Relaxed structures from a DFT study of Co(CO)3(NO) adsorbed on Co/Si-terminated CoSi(100) precovered with 6.8 Cl per nm²

They can include metastable forms and reference structures, such as a clean host or a free molecule. Learned potentials proposed many of the starting structures, and made any amorphous part.

A slab (C3Cl8Co49NO4Si48), relaxed in rev-vdW-DF2 with the first 48 atoms held:
113
Lattice="12.4992 0 0 -3.1248 9.3744 0 0 0 27.5" pbc="T T F"
Co 0 2.219 6
Co 6.25 2.219 6
Co 3.125 5.344 6
Co 9.374 5.344 6
Co 0 8.469 6
Co 6.25 8.469 6
Si 0.983 0 6.055
Si 7.232 0 6.055
Si 4.107 3.125 6.055
Si 10.357 3.125 6.055
Si 0.983 6.25 6.055
Si 7.232 6.25 6.055
Si 4.687 0.58 6.874
Si 10.937 0.58 6.874
Co 2.468 1.562 6.929
Co 8.718 1.562 6.929
Si 1.562 3.704 6.874
Si 7.812 3.704 6.874
Co -0.657 4.687 6.929
Co 5.593 4.687 6.929
Si -1.562 6.829 6.874
Si 4.687 6.829 6.874
Co 2.468 7.812 6.929
Co 8.718 7.812 6.929
Co 4.687 2.468 8.21
Co 10.937 2.468 8.21
Co 1.562 5.593 8.21
Co 7.812 5.593 8.21
Co -1.562 8.718 8.21
Co 4.687 8.718 8.21
Si 0.58 1.562 8.264
Si 6.829 1.562 8.264
Si 3.704 4.687 8.264
Si 9.954 4.687 8.264
Si 0.58 7.812 8.264
Si 6.829 7.812 8.264
Co 5.344 0 9.138
Co 11.594 0 9.138
Si 3.125 0.983 9.084
Si 9.374 0.983 9.084
Co 2.219 3.125 9.138
Co 8.469 3.125 9.138
Si 0 4.107 9.084
Si 6.25 4.107 9.084
Co -0.906 6.25 9.138
Co 5.344 6.25 9.138
Si 3.125 7.232 9.084
Si 9.374 7.232 9.084
Co 0.042 2.239 10.405
Co 6.24 2.213 10.414
Si 10.387 3.101 10.43
Co 3.158 5.362 10.422
Co 0.017 8.471 10.43
Co 6.264 8.46 10.396
Si 4.102 3.156 10.506
Co 9.39 5.308 10.472
Si 0.991 6.239 10.504
Si 7.246 6.245 10.48
Si -2.141 9.367 10.467
Si 4.11 9.363 10.468
Si 10.955 0.549 11.267
Si 4.697 0.574 11.302
Co 8.723 1.521 11.303
Si 7.791 3.659 11.311
Si 4.721 6.822 11.287
Co 8.727 7.79 11.292
Co 2.469 1.553 11.376
Si 1.604 3.682 11.351
Co -0.619 4.668 11.389
Co 5.609 4.707 11.366
Si -1.588 6.784 11.373
Co 2.47 7.816 11.406
Co 10.948 2.444 12.514
Co 4.675 2.468 12.595
Si 9.909 4.422 12.627
Co 1.617 5.541 12.594
Co 7.79 5.586 12.637
Co -1.568 8.706 12.554
Co 4.72 8.71 12.56
Si 6.816 1.482 12.723
Si 0.548 1.599 12.74
Si 6.873 7.85 12.735
Si 0.581 7.802 12.752
Si 3.755 4.649 13.091
Co 8.441 9.37 13.404
Si 3.153 0.79 13.516
Si 9.469 0.886 13.492
Co 8.372 2.957 13.475
Si 6.276 3.956 13.461
Co -0.772 6.226 13.502
Si 3.272 7.097 13.487
Co 2.233 3.024 13.603
Co 5.435 6.25 13.552
Co 2.192 9.364 13.604
Si 0.083 3.997 13.714
O 10.116 5.256 14.117
N 8.818 6.134 14.109
Si 9.755 7.728 14.223
Co 7.488 5.163 15.103
C 5.629 6.841 15.216
Cl 5.503 1.383 15.33
Cl 3.02 4.287 15.329
Cl 2.182 1.283 15.377
Cl 8.852 1.699 15.434
Cl 2.373 7.595 15.369
Cl -0.43 3.614 15.734
Cl -1.139 7.179 15.663
Cl 8.569 8.896 15.69
C 6.331 4.402 16.194
O 5.553 7.423 16.218
C 8.584 5.091 16.478
O 5.685 3.997 17.053
O 9.267 4.964 17.391

A slab (C3Cl8Co49NO4Si48), relaxed in rev-vdW-DF2 with the first 48 atoms held:
113
Lattice="12.4992 0 0 -3.1248 9.3744 0 0 0 27.5" pbc="T T F"
Co 0 2.219 6
Co 6.25 2.219 6
Co 3.125 5.344 6
Co 9.374 5.344 6
Co 0 8.469 6
Co 6.25 8.469 6
Si 0.983 0 6.055
Si 7.232 0 6.055
Si 4.107 3.125 6.055
Si 10.357 3.125 6.055
Si 0.983 6.25 6.055
Si 7.232 6.25 6.055
Si 4.687 0.58 6.874
Si 10.937 0.58 6.874
Co 2.468 1.562 6.929
Co 8.718 1.562 6.929
Si 1.562 3.704 6.874
Si 7.812 3.704 6.874
Co -0.657 4.687 6.929
Co 5.593 4.687 6.929
Si -1.562 6.829 6.874
Si 4.687 6.829 6.874
Co 2.468 7.812 6.929
Co 8.718 7.812 6.929
Co 4.687 2.468 8.21
Co 10.937 2.468 8.21
Co 1.562 5.593 8.21
Co 7.812 5.593 8.21
Co -1.562 8.718 8.21
Co 4.687 8.718 8.21
Si 0.58 1.562 8.264
Si 6.829 1.562 8.264
Si 3.704 4.687 8.264
Si 9.954 4.687 8.264
Si 0.58 7.812 8.264
Si 6.829 7.812 8.264
Co 5.344 0 9.138
Co 11.594 0 9.138
Si 3.125 0.983 9.084
Si 9.374 0.983 9.084
Co 2.219 3.125 9.138
Co 8.469 3.125 9.138
Si 0 4.107 9.084
Si 6.25 4.107 9.084
Co -0.906 6.25 9.138
Co 5.344 6.25 9.138
Si 3.125 7.232 9.084
Si 9.374 7.232 9.084
Co 0.031 2.233 10.406
Co 6.25 2.214 10.399
Si 10.379 3.123 10.443
Co 3.144 5.366 10.425
Co 0.005 8.469 10.415
Co 6.267 8.466 10.408
Si 4.1 3.134 10.469
Co 9.404 5.344 10.452
Si 0.971 6.262 10.531
Si 7.251 6.263 10.48
Si -2.135 9.339 10.507
Si 4.103 9.34 10.482
Si 4.697 0.523 11.312
Si 10.952 0.568 11.274
Co 2.484 1.502 11.329
Co 8.712 1.519 11.305
Si 1.587 3.686 11.316
Si 7.822 3.655 11.285
Co 5.611 4.702 11.317
Si 4.692 6.815 11.326
Co 8.731 7.822 11.33
Co -0.641 4.663 11.384
Si -1.577 6.815 11.407
Co 2.473 7.783 11.394
Co 10.942 2.449 12.52
Co 4.689 2.453 12.535
Co 7.825 5.532 12.597
Co 1.628 5.577 12.603
Co 4.738 8.693 12.592
Si 6.809 1.493 12.691
Si 0.572 1.605 12.731
Si 9.971 4.492 12.74
Si 6.906 7.878 12.749
Co -1.529 8.725 12.666
Si 3.738 4.701 12.84
Si 0.657 7.789 13.057
Co 2.267 3.034 13.396
Si 6.232 3.927 13.376
Co 11.558 0.048 13.508
Si 3.248 0.88 13.54
Si 9.422 0.907 13.505
Co 8.355 3 13.476
Co -0.788 6.186 13.469
Co 5.528 6.264 13.519
Co 2.292 9.29 13.524
Si 0.19 4.014 13.717
Si 3.31 7.139 13.771
N 8.741 6.081 14.117
O 10.067 5.269 14.299
Si 9.626 7.713 14.319
Co 7.301 5.131 15.045
C 6.115 6.866 15.163
Cl 0.212 7.137 15.254
Cl 8.616 1.744 15.377
Cl 2.531 1.767 15.395
Cl 5.62 0.406 15.614
Cl 11.544 0.698 15.568
Cl -0.241 3.833 15.764
Cl 3.16 6.464 15.782
C 6.009 4.295 15.918
O 6.171 7.642 16.034
Cl 9.904 7.529 16.381
C 8.333 4.859 16.478
O 5.22 3.787 16.58
O 8.924 4.553 17.408

A slab (C3Cl8Co49NO4Si48), relaxed in rev-vdW-DF2 with the first 48 atoms held:
113
Lattice="12.4992 0 0 -3.1248 9.3744 0 0 0 27.5" pbc="T T F"
Co 0 2.219 6
Co 6.25 2.219 6
Co 3.125 5.344 6
Co 9.374 5.344 6
Co 0 8.469 6
Co 6.25 8.469 6
Si 0.983 0 6.055
Si 7.232 0 6.055
Si 4.107 3.125 6.055
Si 10.357 3.125 6.055
Si 0.983 6.25 6.055
Si 7.232 6.25 6.055
Si 4.687 0.58 6.874
Si 10.937 0.58 6.874
Co 2.468 1.562 6.929
Co 8.718 1.562 6.929
Si 1.562 3.704 6.874
Si 7.812 3.704 6.874
Co -0.657 4.687 6.929
Co 5.593 4.687 6.929
Si -1.562 6.829 6.874
Si 4.687 6.829 6.874
Co 2.468 7.812 6.929
Co 8.718 7.812 6.929
Co 4.687 2.468 8.21
Co 10.937 2.468 8.21
Co 1.562 5.593 8.21
Co 7.812 5.593 8.21
Co -1.562 8.718 8.21
Co 4.687 8.718 8.21
Si 0.58 1.562 8.264
Si 6.829 1.562 8.264
Si 3.704 4.687 8.264
Si 9.954 4.687 8.264
Si 0.58 7.812 8.264
Si 6.829 7.812 8.264
Co 5.344 0 9.138
Co 11.594 0 9.138
Si 3.125 0.983 9.084
Si 9.374 0.983 9.084
Co 2.219 3.125 9.138
Co 8.469 3.125 9.138
Si 0 4.107 9.084
Si 6.25 4.107 9.084
Co -0.906 6.25 9.138
Co 5.344 6.25 9.138
Si 3.125 7.232 9.084
Si 9.374 7.232 9.084
Co 0.042 2.24 10.405
Co 6.24 2.212 10.415
Si 10.386 3.102 10.431
Co 3.158 5.362 10.421
Co 0.017 8.47 10.429
Co 6.264 8.461 10.396
Si 4.101 3.156 10.506
Co 9.39 5.308 10.472
Si 0.991 6.237 10.504
Si 7.247 6.245 10.48
Si -2.141 9.368 10.465
Si 4.109 9.363 10.469
Si 4.698 0.572 11.302
Si 10.954 0.55 11.267
Co 8.722 1.523 11.304
Si 7.792 3.659 11.31
Si 4.721 6.822 11.288
Co 8.726 7.79 11.294
Co 2.469 1.554 11.376
Si 1.604 3.682 11.352
Co -0.62 4.668 11.39
Co 5.612 4.706 11.36
Si -1.589 6.784 11.373
Co 2.472 7.813 11.408
Co 10.948 2.445 12.517
Co 4.675 2.468 12.594
Si 9.912 4.423 12.631
Co 1.618 5.539 12.596
Co 7.792 5.585 12.638
Co -1.567 8.708 12.55
Co 4.719 8.711 12.562
Si 6.816 1.484 12.724
Si 0.548 1.602 12.741
Si 0.581 7.798 12.749
Si 6.871 7.851 12.736
Si 3.755 4.649 13.099
Co 8.44 9.373 13.403
Si 3.154 0.789 13.513
Si 9.466 0.89 13.493
Co 8.367 2.964 13.481
Si 6.274 3.963 13.456
Co -0.776 6.226 13.502
Co 5.437 6.243 13.541
Si 3.279 7.096 13.491
Co 2.235 3.023 13.609
Co 2.191 9.358 13.597
Si 0.085 4 13.72
O 10.105 5.257 14.127
N 8.821 6.14 14.103
Si 9.758 7.735 14.216
Co 7.478 5.2 15.119
C 5.665 6.789 15.225
Cl 5.498 1.366 15.323
Cl 3.046 4.277 15.338
Cl 2.178 1.285 15.374
Cl 8.85 1.712 15.434
Cl 2.379 7.581 15.372
Cl -0.435 3.623 15.741
Cl -1.129 7.187 15.654
Cl 8.572 8.899 15.689
C 6.389 4.325 16.196
O 5.559 7.364 16.229
C 8.478 5.393 16.557
O 5.786 3.864 17.058
O 9.104 5.447 17.516

A slab (C3Cl8Co49NO4Si48), relaxed in rev-vdW-DF2 with the first 48 atoms held:
113
Lattice="12.4992 0 0 -3.1248 9.3744 0 0 0 27.5" pbc="T T F"
Co 0 2.219 6
Co 6.25 2.219 6
Co 3.125 5.344 6
Co 9.374 5.344 6
Co 0 8.469 6
Co 6.25 8.469 6
Si 0.983 0 6.055
Si 7.232 0 6.055
Si 4.107 3.125 6.055
Si 10.357 3.125 6.055
Si 0.983 6.25 6.055
Si 7.232 6.25 6.055
Si 4.687 0.58 6.874
Si 10.937 0.58 6.874
Co 2.468 1.562 6.929
Co 8.718 1.562 6.929
Si 1.562 3.704 6.874
Si 7.812 3.704 6.874
Co -0.657 4.687 6.929
Co 5.593 4.687 6.929
Si -1.562 6.829 6.874
Si 4.687 6.829 6.874
Co 2.468 7.812 6.929
Co 8.718 7.812 6.929
Co 4.687 2.468 8.21
Co 10.937 2.468 8.21
Co 1.562 5.593 8.21
Co 7.812 5.593 8.21
Co -1.562 8.718 8.21
Co 4.687 8.718 8.21
Si 0.58 1.562 8.264
Si 6.829 1.562 8.264
Si 3.704 4.687 8.264
Si 9.954 4.687 8.264
Si 0.58 7.812 8.264
Si 6.829 7.812 8.264
Co 5.344 0 9.138
Co 11.594 0 9.138
Si 3.125 0.983 9.084
Si 9.374 0.983 9.084
Co 2.219 3.125 9.138
Co 8.469 3.125 9.138
Si 0 4.107 9.084
Si 6.25 4.107 9.084
Co -0.906 6.25 9.138
Co 5.344 6.25 9.138
Si 3.125 7.232 9.084
Si 9.374 7.232 9.084
Co 0.021 2.213 10.416
Co 6.27 2.213 10.415
Co 3.144 5.353 10.41
Co 9.396 5.353 10.41
Co 0.013 8.474 10.422
Co 6.264 8.475 10.421
Si 4.114 3.111 10.47
Si 10.365 3.111 10.472
Si 0.986 6.254 10.475
Si 7.237 6.254 10.473
Si -2.139 9.358 10.514
Si 4.111 9.358 10.51
Si 4.696 0.552 11.325
Si 10.948 0.551 11.328
Co 8.724 1.55 11.33
Co 2.473 1.55 11.334
Si 1.581 3.671 11.309
Si 7.832 3.67 11.307
Co -0.649 4.643 11.319
Co 5.601 4.643 11.315
Si -1.551 6.815 11.336
Si 4.697 6.814 11.333
Co 2.496 7.781 11.347
Co 8.748 7.781 11.348
Co 1.58 5.572 12.535
Co 7.83 5.57 12.531
Co 4.732 2.481 12.561
Co 10.982 2.478 12.565
Co 4.73 8.737 12.648
Co -1.518 8.738 12.659
Si 0.597 1.522 12.846
Si 6.849 1.524 12.835
Si 3.684 4.685 12.751
Si 9.932 4.681 12.752
Si 0.592 7.758 12.785
Si 6.84 7.756 12.776
Co -0.887 6.153 13.42
Co 5.366 6.151 13.414
Co 2.243 9.273 13.436
Co 8.485 9.269 13.444
Co 2.252 3.008 13.53
Co 8.498 3.004 13.528
Si 0.115 4.008 13.525
Si 6.364 4.008 13.524
Si 3.218 0.919 13.553
Si 9.46 0.916 13.553
Si 3.265 7.154 13.727
Si 9.506 7.15 13.727
Cl 10.498 0.327 15.418
Cl 4.315 0.376 15.417
Cl -0.602 4.875 15.393
Cl 5.648 4.88 15.389
Cl 2.413 3.234 15.658
Cl 8.618 3.168 15.666
Cl 8.945 6.706 15.709
Cl 2.756 6.772 15.729
O 1.086 0.306 16.523
N -1.575 9.056 17.387
O -1.691 5.315 18.644
C -1.385 6.423 18.642
Co -0.934 8.163 18.619
C 0.858 8.097 18.735
O 2.005 8.075 18.802
C -1.381 8.689 20.277
O -1.681 9.046 21.326

A slab (Cl8Co48Si48), relaxed in rev-vdW-DF2 with the first 48 atoms held:
104
Lattice="12.4992 0 0 -3.1248 9.3744 0 0 0 27.5" pbc="T T F"
Co 0 2.219 6
Co 6.25 2.219 6
Co 3.125 5.344 6
Co 9.374 5.344 6
Co 0 8.469 6
Co 6.25 8.469 6
Si 0.983 0 6.055
Si 7.232 0 6.055
Si 4.107 3.125 6.055
Si 10.357 3.125 6.055
Si 0.983 6.25 6.055
Si 7.232 6.25 6.055
Si 4.687 0.58 6.874
Si 10.937 0.58 6.874
Co 2.468 1.562 6.929
Co 8.718 1.562 6.929
Si 1.562 3.704 6.874
Si 7.812 3.704 6.874
Co -0.657 4.687 6.929
Co 5.593 4.687 6.929
Si -1.562 6.829 6.874
Si 4.687 6.829 6.874
Co 2.468 7.812 6.929
Co 8.718 7.812 6.929
Co 4.687 2.468 8.21
Co 10.937 2.468 8.21
Co 1.562 5.593 8.21
Co 7.812 5.593 8.21
Co -1.562 8.718 8.21
Co 4.687 8.718 8.21
Si 0.58 1.562 8.264
Si 6.829 1.562 8.264
Si 3.704 4.687 8.264
Si 9.954 4.687 8.264
Si 0.58 7.812 8.264
Si 6.829 7.812 8.264
Co 5.344 0 9.138
Co 11.594 0 9.138
Si 3.125 0.983 9.084
Si 9.374 0.983 9.084
Co 2.219 3.125 9.138
Co 8.469 3.125 9.138
Si 0 4.107 9.084
Si 6.25 4.107 9.084
Co -0.906 6.25 9.138
Co 5.344 6.25 9.138
Si 3.125 7.232 9.084
Si 9.374 7.232 9.084
Co 0.021 2.243 10.416
Co 6.255 2.205 10.419
Co 9.396 5.339 10.42
Co 3.142 5.353 10.427
Co 0.036 8.48 10.422
Co 6.264 8.463 10.404
Si 0.988 0.01 10.453
Si 4.098 3.131 10.513
Si 10.364 3.133 10.478
Si 0.993 6.239 10.501
Si 7.241 6.233 10.478
Si 4.113 9.363 10.483
Si 4.711 0.577 11.315
Si 10.954 0.556 11.29
Co 8.741 1.524 11.321
Si 7.837 3.687 11.311
Co 5.617 4.646 11.31
Si -1.542 6.788 11.306
Si 4.711 6.802 11.286
Co 8.728 7.772 11.308
Co 2.468 1.553 11.379
Si 1.578 3.684 11.366
Co -0.642 4.675 11.369
Co 2.467 7.812 11.407
Co 10.938 2.479 12.55
Co -1.566 8.696 12.499
Co 4.702 2.471 12.616
Co 1.57 5.568 12.607
Co 7.885 5.636 12.591
Co 4.723 8.71 12.582
Si 6.859 1.528 12.725
Si 0.533 1.587 12.749
Si 9.978 4.647 12.827
Si 0.561 7.786 12.773
Si 6.836 7.808 12.771
Si 3.72 4.655 13.004
Co 8.443 3.047 13.45
Si 6.385 4.075 13.448
Co 5.383 6.174 13.372
Co 8.472 9.31 13.39
Si 3.134 0.779 13.504
Si 9.505 0.892 13.526
Co -0.892 6.18 13.524
Si 3.269 7.099 13.503
Si 9.478 7.177 13.521
Co 5.322 0.012 13.572
Co 2.223 3.042 13.598
Si 0.023 4.005 13.741
Cl 5.393 1.585 15.18
Cl 3.115 4.265 15.303
Cl 2.128 1.176 15.357
Cl 8.817 1.757 15.421
Cl 2.578 7.728 15.425
Cl 8.696 8.054 15.396
Cl -0.685 6.762 15.59
Cl -0.495 3.434 15.708
